Relaxed crystal structures

SrPt5Ge2 (Immm), relaxed in r2SCAN:
{"group": "Immm", "cell": {"a": 3.992, "b": 7.198, "c": 9.881}, "sites": [["Sr", "2a", 0, 0, 0], ["Pt", "2d", 0.5, 0, 0.5], ["Pt", "8l", 0, 0.1948, 0.3524], ["Ge", "4j", 0.5, 0, 0.2514]]}

Pt3Ga3Ge4 (Im-3m), relaxed in r2SCAN:
{"group": "Im-3m", "cell": {"a": 8.817}, "sites": [["Pt", "12e", 0.3348, 0, 0], ["Ga", "12d", 0.25, 0, 0.5], ["Ge", "16f", 0.1691, 0.1691, 0.1691]]}

Pt3Ga4Ge3 (Im-3m), relaxed in r2SCAN:
{"group": "Im-3m", "cell": {"a": 8.866}, "sites": [["Pt", "12e", 0.3393, 0, 0], ["Ge", "12d", 0.25, 0, 0.5], ["Ga", "16f", 0.1663, 0.1663, 0.1663]]}

Pt2Ga3Ge (Pn-3m), relaxed in r2SCAN:
{"group": "Pn-3m", "origin": 1, "cell": {"a": 5.953}, "sites": [["Pt", "4b", 0.25, 0.25, 0.25], ["Ga", "6d", 0, 0.5, 0.5], ["Ge", "2a", 0, 0, 0]]}

Ir2PtGe7 (I4/mmm), relaxed in r2SCAN:
{"group": "I4/mmm", "cell": {"a": 8.838, "c": 8.711}, "sites": [["Ir", "8i", 0.338, 0, 0], ["Pt", "4e", 0, 0, 0.3302], ["Ge", "8j", 0.2447, 0.5, 0], ["Ge", "4d", 0, 0.5, 0.25], ["Ge", "16m", 0.1696, 0.1696, 0.1639]]}

Pt4Ga3Ge5 (P-43m), relaxed in r2SCAN:
{"group": "P-43m", "cell": {"a": 5.975}, "sites": [["Pt", "4e", 0.2505, 0.2505, 0.2505], ["Ga", "3c", 0, 0.5, 0.5], ["Ge", "1a", 0, 0, 0], ["Ge", "1b", 0.5, 0.5, 0.5], ["Ge", "3d", 0.5, 0, 0]]}

Pt2GaGe3 (Pn-3m), relaxed in r2SCAN:
{"group": "Pn-3m", "origin": 1, "cell": {"a": 5.983}, "sites": [["Pt", "4b", 0.25, 0.25, 0.25], ["Ge", "6d", 0, 0.5, 0.5], ["Ga", "2a", 0, 0, 0]]}

Pt3GaGe5 (Imm2), relaxed in r2SCAN:
{"group": "Imm2", "cell": {"a": 4.226, "b": 12.703, "c": 6.008}, "sites": [["Pt", "4d", 0, 0.1678, 0.25], ["Pt", "2b", 0, 0.5, 0.2432], ["Ga", "2a", 0, 0, -0.0031], ["Ge", "4d", 0, 0.3324, -0.0012], ["Ge", "2a", 0, 0, 0.4937], ["Ge", "4d", 0, 0.3377, 0.4994]]}

RhPtGe4 (P4/mmm), relaxed in r2SCAN:
{"group": "P4/mmm", "cell": {"a": 4.186, "c": 5.983}, "sites": [["Rh", "1a", 0, 0, 0], ["Pt", "1d", 0.5, 0.5, 0.5], ["Ge", "4i", 0, 0.5, 0.2434]]}

Pt3Sn5Ge (I-4m2), relaxed in r2SCAN:
{"group": "I-4m2", "cell": {"a": 4.535, "c": 19.197}, "sites": [["Pt", "4f", 0, 0.5, 0.0797], ["Pt", "2d", 0, 0.5, 0.75], ["Ge", "2a", 0, 0, 0], ["Sn", "2b", 0, 0, 0.5], ["Sn", "4e", 0, 0, 0.1629], ["Sn", "4e", 0, 0, 0.3335]]}

Pt3GaGe5 (Pmn21), relaxed in r2SCAN:
{"group": "Pmn2_1", "cell": {"a": 8.763, "b": 5.873, "c": 6.185}, "sites": [["Pt", "2a", 0, 0.747, 0], ["Pt", "4b", 0.3306, 0.7467, 0.0085], ["Ga", "2a", 0, 0.9236, 0.3788], ["Ge", "4b", 0.3321, 0.9205, 0.381], ["Ge", "2a", 0, 0.5795, 0.6194], ["Ge", "4b", 0.3347, 0.5837, 0.6318]]}

Pt3GaGe5 (P3m1), relaxed in r2SCAN:
{"group": "P3m1", "cell": {"a": 4.238, "c": 10.373}, "sites": [["Pt", "1a", 0, 0, 0], ["Pt", "1c", "2/3", "1/3", 0.3365], ["Pt", "1b", "1/3", "2/3", 0.6655], ["Ga", "1a", 0, 0, 0.2512], ["Ge", "1a", 0, 0, 0.7498], ["Ge", "1c", "2/3", "1/3", 0.5832], ["Ge", "1c", "2/3", "1/3", 0.089], ["Ge", "1b", "1/3", "2/3", 0.9177], ["Ge", "1b", "1/3", "2/3", 0.4119]]}
